Relaxed surfaces of Mn3B2 (P4/mbm)

Miller indices refer to the conventional cell with roughly a = 5.5 Å, c = 2.9 Å. A slab's termination, or an adsorbate's site, needn't be the most stable one. Unless it was free, the lattice is the bulk crystal's, which may come from another functional.

A (201) slab (24 B and 36 Mn atoms, net moment 75.3 μB), relaxed in r2SCAN:
60
Lattice="5.4678 0 0 0 8.0573 0 0 0 25.265" pbc="T T F"
B 3.388 2.624 7.222
B 4.814 6.652 7.222
Mn 3.705 0.442 7.354
Mn 0.006 2.156 7.442
Mn 4.497 4.471 7.354
Mn 2.728 6.185 7.442
B 2.099 1.715 7.998
Mn 1.837 3.865 8.012
B 0.635 5.743 7.998
Mn 0.897 7.894 8.012
B 4.822 0.755 9.153
B 3.379 4.783 9.153
Mn 3.695 2.592 9.357
Mn 4.506 6.62 9.357
Mn 2.727 0.289 9.609
Mn 0.007 4.317 9.609
Mn 0.954 2.035 9.91
Mn 1.78 6.064 9.91
B 2.101 3.9 10.114
B 0.633 7.929 10.114
B 4.837 2.928 11.162
B 3.365 6.957 11.162
Mn 4.512 0.764 11.321
Mn 3.69 4.793 11.321
Mn 2.734 2.496 11.639
Mn 0 6.525 11.639
Mn 1.799 0.193 11.924
Mn 0.935 4.222 11.924
B 0.649 2.048 12.097
B 2.085 6.077 12.097
B 3.383 1.08 13.168
B 4.819 5.108 13.168
Mn 4.533 2.935 13.341
Mn 3.668 6.964 13.341
Mn 0 0.632 13.626
Mn 2.734 4.66 13.626
Mn 1.778 2.363 13.944
Mn 0.956 6.392 13.944
B 2.103 0.199 14.103
B 0.631 4.228 14.103
B 3.367 3.256 15.151
B 4.835 7.285 15.151
Mn 3.688 1.093 15.355
Mn 4.514 5.122 15.355
Mn 5.461 2.839 15.656
Mn 2.741 6.868 15.656
Mn 0.961 0.536 15.908
Mn 1.773 4.565 15.908
B 2.088 2.373 16.112
B 0.646 6.402 16.112
B 4.833 1.413 17.267
Mn 3.631 3.291 17.253
B 3.369 5.442 17.267
Mn 4.571 7.32 17.253
Mn 2.74 0.972 17.823
Mn 5.462 5.001 17.823
Mn 0.971 2.686 17.911
Mn 1.763 6.714 17.911
B 0.654 0.504 18.043
B 2.08 4.533 18.043

A (211) slab (24 B and 36 Mn atoms, net moment 76.5 μB), relaxed in r2SCAN with the first 22 atoms held:
60
Lattice="6.2171 0 0 -2.8167 7.5489 0 0 0 24.9725" pbc="T T F"
Mn 1.866 5.473 10.293
Mn 3.4 3.589 10.91
Mn 4.935 1.704 11.527
B 0.153 5.163 11.631
B 2.558 7.108 11.575
Mn -1.946 5.757 11.819
Mn 0.996 0.711 11.852
Mn 1.122 3.215 11.886
B 2.835 1.863 12.13
B -0.978 3.809 12.074
Mn 0.458 7.267 12.178
Mn 1.992 5.383 12.795
Mn 3.526 3.499 13.412
B 3.966 1.354 13.46
B -1.255 6.957 13.516
Mn 5.679 0.002 13.704
Mn -0.412 2.505 13.737
Mn -0.287 5.009 13.771
B 1.426 3.657 14.015
B 3.831 5.603 13.959
Mn 1.866 1.512 14.063
Mn 0.584 7.177 14.68
Mn 5.986 0.092 7.03
B -0.807 3.494 7.824
Mn 1.022 4.674 7.838
Mn -1.34 5.617 7.77
B 2.99 1.534 7.933
Mn 0.945 2.187 8.131
B 1.864 0.241 8.182
B 2.785 5.824 8.291
Mn 1.039 7.193 8.323
Mn 3.301 3.619 8.46
Mn 4.823 1.761 8.895
Mn -2.674 7.448 9.612
B 3.937 5.316 9.687
B 1.569 3.384 9.754
Mn -0.55 3.969 9.937
Mn -0.419 6.461 9.973
Mn 2.541 1.427 10.054
B 0.423 2.013 10.193
B 4.258 0.086 10.272
Mn 2.124 5.313 15.284
B 0.165 1.214 15.398
B 2.531 3.14 15.359
Mn 4.242 1.795 15.525
Mn 4.384 4.31 15.631
Mn -1.685 6.801 15.624
B 2.435 7.401 15.842
B 0.04 5.452 15.887
Mn 0.442 3.318 16.062
Mn 2.01 1.378 16.623
Mn 0.712 7.144 17.082
B 1.201 5.025 17.207
B 4.872 2.972 17.266
Mn -0.32 1.108 17.487
Mn 2.788 3.545 17.489
B 3.825 1.625 17.617
Mn 2.99 6.134 17.691
B -1.373 7.232 17.73
Mn -0.826 5.08 17.861

A (310) slab (24 B and 36 Mn atoms, net moment 80.1 μB), relaxed in r2SCAN:
60
Lattice="2.959 0 0 0 17.2907 0 0 0 23.8408" pbc="T T F"
Mn 1.48 9.896 7.171
Mn 0 12.158 7.281
B 0 15.535 7.306
Mn 0 3.455 7.371
Mn 1.48 7.087 7.386
B 0 5.619 7.7
B 0 1.285 7.785
Mn 1.48 17.018 7.777
Mn 1.48 14.28 7.934
B 0 8.604 8.058
B 0 10.287 8.76
Mn 1.48 4.887 9.034
Mn 1.48 2.07 9.058
B 0 0.464 9.329
B 0 13.401 9.296
Mn 0 6.89 9.381
Mn 0 15.596 9.373
Mn 1.48 11.791 9.48
Mn 1.48 8.887 9.633
B 0 3.49 9.848
B 0 5.106 10.647
Mn 1.48 17.031 10.74
Mn 1.48 14.18 10.763
B 0 12.56 10.917
Mn 0 10.383 10.996
Mn 0 1.74 11.109
B 0 8.18 11.104
Mn 1.48 6.576 11.336
Mn 1.48 3.694 11.438
B 0 15.612 11.507
B 0 17.24 12.334
Mn 1.48 11.867 12.403
Mn 1.48 8.985 12.505
B 0 7.381 12.737
Mn 0 13.822 12.732
Mn 0 5.178 12.844
B 0 3.001 12.924
Mn 1.48 1.382 13.077
Mn 1.48 15.821 13.101
B 0 10.456 13.194
B 0 12.072 13.992
Mn 1.48 6.674 14.208
Mn 1.48 3.771 14.361
B 0 2.16 14.545
Mn 0 8.672 14.46
B 0 15.098 14.512
Mn 0 17.256 14.468
Mn 1.48 10.675 14.807
Mn 1.48 13.491 14.783
B 0 5.274 15.081
B 0 6.958 15.783
Mn 1.48 1.282 15.906
B 0 9.942 16.141
B 0 14.277 16.056
Mn 1.48 15.834 16.064
B 0 0.026 16.534
Mn 1.48 8.474 16.455
Mn 0 12.107 16.47
Mn 0 3.404 16.56
Mn 1.48 5.666 16.67

A (311) slab (28 B and 42 Mn atoms, net moment 89.2 μB), relaxed in r2SCAN:
70
Lattice="6.2171 0 0 1.9921 9.5315 0 0 0 24.268" pbc="T T F"
Mn 6.252 0.442 7.164
Mn 2.516 1.939 7.253
B 6.73 2.483 7.387
Mn 3.261 4.454 7.455
Mn 4.424 8.946 7.457
B 4.21 0.599 7.727
B 2.579 7.846 7.669
B 6.377 5.966 8.145
Mn 4.37 6.632 8.256
Mn 6.694 8.084 8.281
Mn 4.973 2.483 8.538
Mn 1.025 4.019 8.673
B 5.25 4.745 8.651
Mn 2 6.343 9.021
B 5.351 0.423 9.131
Mn 1.019 1.563 9.196
B 2.827 2.821 9.156
B 4.976 8.093 9.6
Mn 3.266 0.694 9.683
Mn 2.862 8.694 9.654
Mn 3.551 4.673 10.081
Mn 5.962 6.232 10.254
B 3.831 6.838 10.284
B 3.976 2.579 10.541
Mn 5.803 3.759 10.589
B 1.438 4.944 10.645
Mn 6.809 8.508 10.684
B 1.568 0.674 11.063
Mn 5.675 1.283 11.089
Mn 1.87 2.846 11.138
Mn 2.117 6.812 11.642
Mn 4.537 8.359 11.727
B 2.424 8.96 11.776
B 2.56 4.707 12.046
Mn 3.4 1.127 12.134
Mn 4.396 5.892 12.134
B 6.232 7.077 12.222
B 6.368 2.824 12.492
Mn 4.256 3.426 12.541
Mn 6.676 4.973 12.626
Mn 6.923 8.939 13.13
Mn 1.126 0.97 13.179
B 5.233 1.579 13.205
Mn 1.984 3.276 13.584
B 7.355 6.841 13.623
Mn 2.99 8.026 13.679
B 4.817 9.206 13.727
B 4.962 4.946 13.984
Mn 2.831 5.552 14.014
Mn 5.242 7.112 14.187
Mn 3.535 1.559 14.585
Mn 5.931 3.091 14.614
B 3.816 3.691 14.668
Mn 5.782 0.69 15.072
B 1.45 1.83 15.137
B 5.966 8.963 15.112
Mn 6.793 5.442 15.247
B 3.543 7.04 15.617
Mn 7.768 7.766 15.595
Mn 3.82 9.302 15.73
Mn 2.099 3.701 15.987
Mn 4.423 5.153 16.012
B 2.416 5.818 16.123
B 2.591 1.654 16.541
B 6.213 3.938 16.599
Mn 4.369 2.839 16.811
Mn 5.531 7.33 16.813
B 2.062 9.301 16.881
Mn 4.285 0.314 17.015
Mn 0.549 1.812 17.104

A (111) slab (20 B and 30 Mn atoms, net moment 64.1 μB), relaxed in r2SCAN with the first 20 atoms held:
50
Lattice="6.2171 0 0 1.4084 6.0555 0 0 0 25.6653" pbc="T T F"
Mn 0.996 0.791 10.665
Mn 2.53 2.774 10.665
Mn 4.809 3.819 10.665
Mn 7.087 4.864 10.665
B 6.647 2.81 11.287
Mn 4.935 1.45 11.476
B 2.835 0.944 11.84
B 5.374 5.575 11.84
Mn 3.275 5.069 12.203
B 1.562 3.709 12.392
Mn 1.122 1.655 13.015
Mn 3.4 2.7 13.015
Mn 5.679 3.746 13.015
Mn 7.213 5.728 13.015
B 5.239 1.692 13.637
Mn 3.526 0.332 13.826
B 3.966 4.457 14.189
B 2.835 5.881 14.189
Mn 1.866 3.951 14.553
B 6.37 2.59 14.742
B 6.561 1.662 7.275
B 5.51 2.986 7.275
Mn 4.64 1.216 7.657
B 4.378 5.945 7.737
Mn 2.309 1.982 8.043
Mn 6.266 4.828 8.043
Mn 3.986 3.908 8.348
Mn 2.305 6.025 8.348
B 1.873 3.956 8.891
Mn 6.366 2.586 9.215
B 5.379 0.629 9.51
B 4.235 2.069 9.51
Mn 3.263 0.123 9.874
B 2.965 4.823 10.049
Mn 5.94 0.522 15.4
Mn 1.986 1.576 15.365
Mn 4.259 2.64 15.4
Mn 5.797 4.605 15.365
B 3.84 0.581 15.968
Mn 3.53 5.272 16.175
B 2.54 3.325 16.569
B 1.41 4.749 16.569
Mn 6.682 2.838 16.768
B 4.967 1.476 17.142
Mn 2.85 1.46 17.658
Mn 5.88 5.473 17.658
Mn 0.535 0.557 18.037
Mn 4.477 3.423 18.037
B 3.826 5.507 18.339
Mn 1.989 4.048 18.603

A (221) slab (28 B and 42 Mn atoms, net moment 88.1 μB), relaxed in r2SCAN with the first 25 atoms held:
70
Lattice="7.7326 0 0 3.8663 7.0691 0 0 0 25.1554" pbc="T T F"
Mn 5.799 1.274 10.926
Mn 3.866 2.84 11.234
Mn 7.733 2.84 11.234
B 8.756 6.374 11.234
B 10.575 6.374 11.234
Mn 9.666 4.406 11.542
Mn 0.598 0.544 12.043
Mn 3.268 0.544 12.043
B 5.799 5.877 11.995
B 1.933 2.28 12.091
Mn 5.799 3.751 12.544
B 4.89 1.783 12.852
B 6.709 1.783 12.852
Mn 3.866 5.317 12.852
Mn 7.733 5.317 12.852
Mn 9.666 6.883 13.16
B 1.933 1.285 13.614
Mn 3.268 3.021 13.661
Mn 8.331 3.021 13.661
B 9.666 4.757 13.709
Mn 5.799 6.228 14.162
Mn 3.866 0.725 14.47
Mn 7.733 0.725 14.47
B 4.89 4.26 14.47
B 6.709 4.26 14.47
Mn 4.489 0.35 7.159
Mn 7.11 0.35 7.159
B 9.666 5.628 7.153
B 5.799 1.945 7.39
Mn 1.933 3.354 7.716
Mn 3.943 4.962 7.741
Mn 7.656 4.962 7.741
B 1.071 1.385 8.055
B 2.796 1.385 8.055
Mn 5.799 6.596 8.45
B 5.799 0.902 8.84
Mn 4.451 2.617 8.777
Mn 7.148 2.617 8.777
B 5.799 4.419 8.797
Mn 9.666 5.857 9.32
Mn 3.851 0.346 9.634
Mn 7.747 0.346 9.634
B 2.847 3.899 9.602
B 8.751 3.899 9.602
Mn 1.933 1.942 9.978
B 5.799 3.397 10.339
Mn 4.466 5.12 10.399
Mn 7.133 5.12 10.399
B 5.799 6.869 10.508
Mn 5.799 2.266 14.775
B 9.666 3.764 15.189
Mn 3.277 5.525 15.31
Mn 8.322 5.525 15.31
B 5.799 0.151 15.396
Mn 1.933 1.629 15.715
B 4.9 6.753 16.129
B 6.699 6.753 16.129
Mn 3.924 3.237 16.213
Mn 7.675 3.237 16.213
Mn 5.799 4.762 16.352
B 5.799 2.565 16.897
Mn 4.422 0.914 16.953
Mn 7.176 0.914 16.953
B 9.666 6.205 16.969
Mn 9.666 4.043 17.167
B 2.8 2.234 17.668
B 8.799 2.234 17.668
Mn 3.891 5.478 17.898
Mn 7.708 5.478 17.898
Mn 1.933 0.345 18.039

A (301) slab (28 B and 42 Mn atoms, net moment 91.7 μB), relaxed in r2SCAN:
70
Lattice="5.4678 0 0 0 10.4259 0 0 0 25.4622" pbc="T T F"
B 3.363 7.747 7.255
Mn 5.43 7.703 7.503
Mn 2.104 9.357 7.58
Mn 3.732 5.805 7.797
B 4.816 3.974 7.991
B 2.06 7.139 8.176
Mn 2.708 3.554 8.303
Mn 4.538 1.867 8.507
Mn 0.862 5.367 8.522
B 3.402 0.059 8.792
B 0.636 3.25 8.945
Mn 5.434 10.016 9.108
Mn 1.79 1.383 9.294
Mn 3.641 8.262 9.352
B 4.814 6.461 9.497
B 2.103 9.743 9.771
Mn 2.718 6.07 10.015
Mn 0.97 7.857 9.959
Mn 4.49 4.35 10.103
B 3.368 2.496 10.227
B 0.621 5.785 10.592
Mn 5.466 2.148 10.787
Mn 1.765 3.917 10.754
Mn 3.699 0.399 10.86
B 4.834 8.976 11.009
B 2.094 1.83 11.345
Mn 0.941 10.394 11.52
Mn 4.498 6.897 11.601
Mn 2.723 8.651 11.578
B 3.362 5.032 11.809
B 0.637 8.3 12.107
Mn 5.456 4.694 12.348
Mn 1.787 6.447 12.313
Mn 3.668 2.938 12.376
B 4.821 1.083 12.573
B 2.087 4.346 12.889
Mn 2.722 0.735 13.115
Mn 0.934 2.491 13.086
Mn 4.521 9.408 13.149
B 3.371 7.555 13.356
B 0.628 0.397 13.653
Mn 3.675 5.461 13.942
Mn 5.457 7.203 13.884
Mn 1.764 8.957 13.861
B 4.828 3.599 14.117
B 2.1 6.878 14.454
Mn 0.965 5.029 14.602
Mn 4.499 1.511 14.708
Mn 2.733 3.281 14.675
B 3.355 10.069 14.87
B 0.635 2.933 15.236
Mn 1.757 1.079 15.359
Mn 5.452 9.784 15.448
Mn 3.704 7.998 15.503
B 4.837 6.111 15.691
B 2.08 9.393 15.965
Mn 0.907 7.592 16.11
Mn 4.524 4.046 16.168
Mn 2.701 5.838 16.354
B 3.37 2.179 16.517
B 0.668 5.369 16.67
Mn 3.596 0.062 16.94
Mn 1.804 3.561 16.956
Mn 5.442 1.874 17.159
B 4.793 8.716 17.286
B 2.082 1.455 17.471
Mn 0.998 10.049 17.665
Mn 4.838 6.497 17.882
Mn 2.697 8.152 17.96
B 0.629 8.108 18.208

A (111) slab (20 B and 30 Mn atoms, net moment 63.4 μB), relaxed in r2SCAN:
50
Lattice="6.2171 0 0 1.4084 6.0555 0 0 0 26.0291" pbc="T T F"
B 4.151 1.949 7.419
Mn 3.326 0.147 7.528
B 2.98 4.854 7.728
Mn 0.917 0.89 8.024
Mn 4.862 3.753 8.093
Mn 2.573 2.838 8.356
Mn 7.15 4.858 8.377
B 6.665 2.839 8.907
Mn 4.936 1.463 9.219
B 2.841 0.959 9.486
B 5.407 5.59 9.462
Mn 3.281 5.087 9.868
B 1.577 3.709 10.07
Mn 1.132 1.655 10.63
Mn 3.421 2.716 10.672
Mn 5.691 3.769 10.65
Mn 7.237 5.747 10.654
B 5.251 1.704 11.306
Mn 3.55 0.336 11.465
B 3.978 4.459 11.833
B 2.84 5.893 11.836
Mn 1.867 3.964 12.203
B 6.384 2.598 12.395
Mn 5.931 0.517 13.005
Mn 1.992 1.582 13.015
Mn 4.27 2.647 13.025
Mn 5.805 4.61 13.015
B 3.817 0.566 13.634
Mn 3.526 5.256 13.826
B 2.552 3.326 14.193
B 1.415 4.76 14.196
Mn 6.652 2.828 14.564
B 4.95 1.46 14.723
Mn 0.563 0.448 15.357
Mn 2.852 1.509 15.399
Mn 4.373 3.472 15.375
Mn 5.919 5.45 15.379
B 3.816 5.511 15.959
Mn 2.111 4.132 16.161
B 1.143 2.205 16.544
B 6.202 3.629 16.567
Mn 5.265 1.701 16.81
B 3.537 0.325 17.122
Mn 1.412 0.326 17.673
Mn 4.46 4.361 17.652
Mn 6.747 5.467 17.937
Mn 3.068 2.273 18.005
B 2.412 4.365 18.301
Mn 6.875 3.017 18.501
B 6.05 1.214 18.61

A (101) slab (16 B and 24 Mn atoms, net moment 53.5 μB), relaxed in r2SCAN with the first 15 atoms held:
40
Lattice="5.4678 0 0 0 6.2171 0 0 0 24.5465" pbc="T T F"
B 0.643 4.655 10.355
Mn 3.678 1.283 10.498
Mn 0.944 0.538 10.901
B 3.377 3.382 11.044
Mn 0 2.817 11.35
B 2.091 2.251 11.656
Mn 4.524 5.095 11.799
Mn 1.79 4.351 12.202
B 4.825 0.978 12.345
Mn 2.734 0.412 12.651
B 0.643 6.064 12.957
Mn 3.678 2.691 13.1
Mn 0.944 1.946 13.503
B 3.377 4.791 13.646
Mn 0 4.225 13.952
Mn 2.811 3.635 7.23
B 4.893 4.501 7.284
B 0.622 3.424 7.81
Mn 3.672 6.042 7.91
Mn 0.972 5.309 8.404
Mn 0.032 1.484 8.497
B 3.398 1.911 8.504
B 2.102 0.829 9.008
Mn 4.484 3.663 9.24
Mn 1.801 2.955 9.555
B 4.838 5.803 9.719
Mn 2.742 5.218 10.08
B 2.086 3.658 14.219
Mn 4.533 0.26 14.461
Mn 1.743 5.764 14.809
B 4.839 2.406 14.959
Mn 2.729 1.797 15.211
B 0.641 1.284 15.6
Mn 3.621 4.074 15.675
Mn 1.058 3.382 16.058
B 3.366 6.187 16.318
B 2.084 5.114 16.834
Mn 5.418 5.543 16.892
Mn 4.471 1.821 17.022
Mn 1.827 1.017 17.413

A (221) slab (28 B and 42 Mn atoms, net moment 90.7 μB), relaxed in r2SCAN:
70
Lattice="7.7326 0 0 3.8663 7.0691 0 0 0 25.7042" pbc="T T F"
Mn 6.849 0.243 7.224
B 9.807 5.332 7.204
Mn 1.932 3.313 7.746
Mn 3.991 4.905 7.735
Mn 7.728 5.131 7.773
B 1.03 1.357 7.992
B 2.764 1.357 8.055
Mn 5.73 6.592 8.488
Mn 4.413 2.61 8.809
Mn 7.173 2.63 8.792
B 5.829 4.382 8.78
B 5.792 0.965 8.885
Mn 9.712 5.848 9.344
Mn 3.868 0.309 9.502
Mn 7.725 0.345 9.629
B 2.855 3.877 9.622
B 8.761 3.886 9.617
Mn 1.923 1.925 9.997
B 5.8 3.396 10.338
Mn 4.461 5.104 10.403
Mn 7.142 5.109 10.397
B 5.804 6.864 10.513
Mn 5.783 1.286 10.95
Mn 3.859 2.826 11.232
Mn 7.736 2.836 11.235
B 8.752 6.37 11.224
B 10.578 6.373 11.246
Mn 9.671 4.395 11.555
Mn 3.282 0.548 12.043
B 5.801 5.861 11.996
Mn 0.586 0.54 12.058
B 1.931 2.285 12.108
Mn 5.793 3.746 12.523
B 6.719 1.782 12.848
B 4.88 1.783 12.857
Mn 3.866 5.317 12.852
Mn 7.733 5.317 12.852
Mn 9.672 6.888 13.181
B 1.935 1.281 13.596
Mn 3.28 3.025 13.647
Mn 8.317 3.017 13.661
B 9.664 4.773 13.708
Mn 5.795 6.239 14.149
Mn 3.863 0.729 14.469
Mn 7.74 0.74 14.472
B 4.887 4.262 14.458
B 6.714 4.264 14.48
Mn 5.816 2.279 14.754
B 9.662 3.77 15.191
Mn 3.272 5.531 15.301
Mn 8.323 5.525 15.308
B 5.799 0.169 15.366
Mn 1.944 1.64 15.707
Mn 3.874 3.22 16.075
B 6.704 6.748 16.087
B 4.878 6.757 16.083
Mn 7.731 3.256 16.203
Mn 5.753 4.786 16.361
B 5.807 2.6 16.819
Mn 4.426 0.935 16.913
Mn 7.186 0.955 16.895
B 9.636 6.252 16.924
Mn 9.735 4.043 17.216
B 8.835 2.208 17.649
B 2.836 2.208 17.712
Mn 7.737 5.503 17.932
Mn 1.934 0.252 17.958
Mn 3.741 5.73 17.969
Mn 4.75 3.322 18.48
B 5.658 5.303 18.5

A (001) slab (16 B and 24 Mn atoms, net moment 51 μB), relaxed in r2SCAN with the first 20 atoms held:
40
Lattice="5.4678 0 0 0 5.4678 0 0 0 24.6366" pbc="T T F"
Mn 1.79 0.944 10.099
Mn 4.524 1.79 10.099
Mn 0.944 3.678 10.099
Mn 3.678 4.524 10.099
Mn 0 0 11.579
B 3.377 0.643 11.579
B 0.643 2.091 11.579
Mn 2.734 2.734 11.579
B 4.825 3.377 11.579
B 2.091 4.825 11.579
Mn 1.79 0.944 13.058
Mn 4.524 1.79 13.058
Mn 0.944 3.678 13.058
Mn 3.678 4.524 13.058
Mn 0 0 14.538
B 3.377 0.643 14.538
B 0.643 2.091 14.538
Mn 2.734 2.734 14.538
B 4.825 3.377 14.538
B 2.091 4.825 14.538
Mn 1.765 0.969 7.131
Mn 4.499 1.765 7.131
Mn 0.969 3.703 7.131
Mn 3.703 4.499 7.131
Mn 0 0 8.595
B 3.374 0.64 8.623
B 0.64 2.094 8.623
Mn 2.734 2.734 8.595
B 4.828 3.374 8.623
B 2.094 4.828 8.623
Mn 1.754 0.98 16.014
Mn 4.487 1.754 16.014
Mn 0.98 3.714 16.014
Mn 3.714 4.487 16.014
B 3.331 0.598 17.357
B 0.598 2.136 17.357
B 4.87 3.331 17.357
B 2.136 4.87 17.357
Mn 0 0 17.728
Mn 2.734 2.734 17.728

A (201) slab with O added as an adsorbate (16 B, 24 Mn and 1 O atoms, net moment 40.7 μB), relaxed in RPBE with the first 20 atoms held:
41
Lattice="5.4954 0 0 0 8.1024 0 0 0 21.29" pbc="T T F"
B 4.841 0.786 5.968
B 3.402 4.838 5.968
Mn 2.745 0.346 6.218
Mn 3.757 2.658 6.183
Mn 0.003 4.397 6.218
Mn 4.486 6.709 6.183
B 2.098 3.918 6.673
B 0.649 7.969 6.673
Mn 0.893 2.052 6.798
Mn 1.854 6.103 6.798
B 4.85 2.965 7.934
B 3.393 7.016 7.934
Mn 4.538 0.754 8.129
Mn 3.705 4.805 8.129
Mn 2.744 2.501 8.362
Mn 0.004 6.552 8.362
Mn 1.777 0.186 8.668
Mn 0.971 4.237 8.668
B 0.626 2.063 8.873
B 2.122 6.114 8.873
B 3.37 1.095 9.904
B 4.873 5.147 9.919
Mn 4.527 2.971 10.14
Mn 3.716 7.022 10.112
Mn 0.002 0.661 10.42
Mn 2.755 4.713 10.428
Mn 1.795 2.396 10.679
Mn 0.961 6.464 10.653
B 2.103 0.193 10.853
B 0.649 4.243 10.855
Mn 3.675 1.084 11.953
Mn 4.609 5.151 11.984
B 3.405 3.305 12.134
B 4.832 7.323 12.102
Mn 0.962 0.451 12.617
Mn 5.468 2.81 12.564
Mn 1.739 4.594 12.598
Mn 2.747 6.868 12.553
B 0.646 6.428 12.817
B 2.196 2.361 12.915
O 1.215 1.99 13.852

A (201) slab with CO added as an adsorbate (16 B, 1 C, 24 Mn and 1 O atoms, net moment 40.4 μB), relaxed in RPBE with the first 20 atoms held:
42
Lattice="5.4954 0 0 0 8.1024 0 0 0 21.29" pbc="T T F"
B 4.841 0.786 5.968
B 3.402 4.838 5.968
Mn 2.745 0.346 6.218
Mn 3.757 2.658 6.183
Mn 0.003 4.397 6.218
Mn 4.486 6.709 6.183
B 2.098 3.918 6.673
B 0.649 7.969 6.673
Mn 0.893 2.052 6.798
Mn 1.854 6.103 6.798
B 4.85 2.965 7.934
B 3.393 7.016 7.934
Mn 4.538 0.754 8.129
Mn 3.705 4.805 8.129
Mn 2.744 2.501 8.362
Mn 0.004 6.552 8.362
Mn 1.777 0.186 8.668
Mn 0.971 4.237 8.668
B 0.626 2.063 8.873
B 2.122 6.114 8.873
B 3.376 1.102 9.923
B 4.866 5.158 9.915
Mn 4.529 2.989 10.121
Mn 3.711 7.041 10.128
Mn 5.487 0.668 10.427
Mn 2.753 4.727 10.447
Mn 1.806 2.404 10.638
Mn 0.955 6.465 10.663
B 0.65 4.246 10.841
B 2.093 0.202 10.879
Mn 3.648 1.13 12.03
Mn 4.626 5.146 12.016
B 3.419 3.298 12.139
B 4.844 7.338 12.074
Mn 0.029 2.777 12.432
Mn 2.757 6.872 12.575
Mn 0.957 0.522 12.672
Mn 1.695 4.544 12.659
B 2.069 2.391 12.762
B 0.662 6.44 12.811
C 5.302 2.895 14.235
O 5.149 2.971 15.389

A (201) slab (16 B and 24 Mn atoms, net moment 41.5 μB), relaxed in RPBE with the first 20 atoms held:
40
Lattice="5.4954 0 0 0 8.1024 0 0 0 21.29" pbc="T T F"
B 4.841 0.786 5.968
B 3.402 4.838 5.968
Mn 2.745 0.346 6.218
Mn 3.757 2.658 6.183
Mn 0.003 4.397 6.218
Mn 4.486 6.709 6.183
B 2.098 3.918 6.673
B 0.649 7.969 6.673
Mn 0.893 2.052 6.798
Mn 1.854 6.103 6.798
B 4.85 2.965 7.934
B 3.393 7.016 7.934
Mn 4.538 0.754 8.129
Mn 3.705 4.805 8.129
Mn 2.744 2.501 8.362
Mn 0.004 6.552 8.362
Mn 1.777 0.186 8.668
Mn 0.971 4.237 8.668
B 0.626 2.063 8.873
B 2.122 6.114 8.873
B 3.373 1.098 9.916
B 4.87 5.149 9.916
Mn 4.526 2.975 10.121
Mn 3.718 7.027 10.122
Mn 5.49 0.662 10.428
Mn 2.752 4.712 10.427
Mn 1.791 2.407 10.66
Mn 0.956 6.458 10.66
B 2.1 0.197 10.856
B 0.646 4.247 10.857
Mn 3.641 1.107 11.993
Mn 4.601 5.157 11.992
B 3.398 3.292 12.11
B 4.846 7.344 12.112
Mn 1.008 0.503 12.614
Mn 5.491 2.814 12.571
Mn 1.742 4.552 12.613
Mn 2.75 6.865 12.568
B 2.095 2.372 12.821
B 0.653 6.425 12.822

A (201) slab (20 B and 30 Mn atoms, net moment 50.6 μB), relaxed in RPBE:
50
Lattice="5.4954 0 0 0 8.1024 0 0 0 23.3091" pbc="T T F"
B 4.841 0.783 7.219
B 3.402 4.834 7.219
Mn 3.755 2.65 7.439
Mn 4.488 6.701 7.439
Mn 2.742 0.337 7.461
Mn 0.006 4.388 7.461
B 2.1 3.91 7.92
B 0.648 7.961 7.92
Mn 0.897 2.042 8.045
Mn 1.851 6.093 8.045
B 4.858 2.961 9.172
B 3.385 7.012 9.172
Mn 4.539 0.742 9.384
Mn 3.704 4.793 9.384
Mn 2.743 2.493 9.613
Mn 0.005 6.544 9.613
Mn 1.77 0.19 9.92
Mn 0.978 4.241 9.92
B 0.641 2.065 10.117
B 2.107 6.116 10.117
B 3.386 1.09 11.182
B 4.857 5.141 11.182
Mn 4.553 2.972 11.344
Mn 3.691 7.023 11.344
Mn 0 0.648 11.655
Mn 2.748 4.699 11.655
Mn 1.805 2.375 11.965
Mn 0.943 6.427 11.965
B 2.109 0.206 12.127
B 0.638 4.257 12.127
B 3.389 3.283 13.192
B 4.854 7.334 13.192
Mn 3.725 1.106 13.389
Mn 4.518 5.157 13.389
Mn 5.491 2.854 13.696
Mn 2.752 6.905 13.696
Mn 0.957 0.554 13.925
Mn 1.791 4.605 13.925
B 2.11 2.386 14.138
B 0.638 6.437 14.138
Mn 3.644 3.305 15.264
Mn 4.599 7.356 15.264
B 4.847 1.437 15.389
B 3.396 5.488 15.389
Mn 2.753 0.959 15.848
Mn 5.49 5.01 15.848
Mn 1.008 2.697 15.871
Mn 1.74 6.748 15.871
B 0.654 0.513 16.09
B 2.093 4.565 16.09
